Relaxed surfaces of AlInO3 (C2/m)

Miller indices refer to the conventional cell with roughly a = 12.7 Å, b = 3.1 Å, c = 5.8 Å, beta = 102.5°. A slab's termination, or an adsorbate's site, needn't be the most stable one. Unless it was free, the lattice is the bulk crystal's, which may come from another functional.

A (100) slab (4 Al, 4 In and 12 O atoms), relaxed in r2SCAN:
20
Lattice="3.1618 0 0 0 5.9178 0 0 0 24.9116" pbc="T T F"
O 0 0.564 7.232
O 0 3.363 7.27
In 1.581 1.959 7.504
Al 0 4.931 8.1
O 1.581 4.954 8.984
O 1.581 1.928 9.648
Al 0 1.993 10.501
In 1.581 4.915 11.179
O 0 3.548 11.287
O 0 0.49 11.454
O 1.581 5.086 13.458
O 1.581 2.028 13.624
In 0 0.661 13.733
Al 1.581 3.583 14.411
O 0 3.648 15.264
O 0 0.622 15.928
Al 1.581 0.645 16.812
In 0 3.617 17.408
O 1.581 2.213 17.642
O 1.581 5.012 17.68
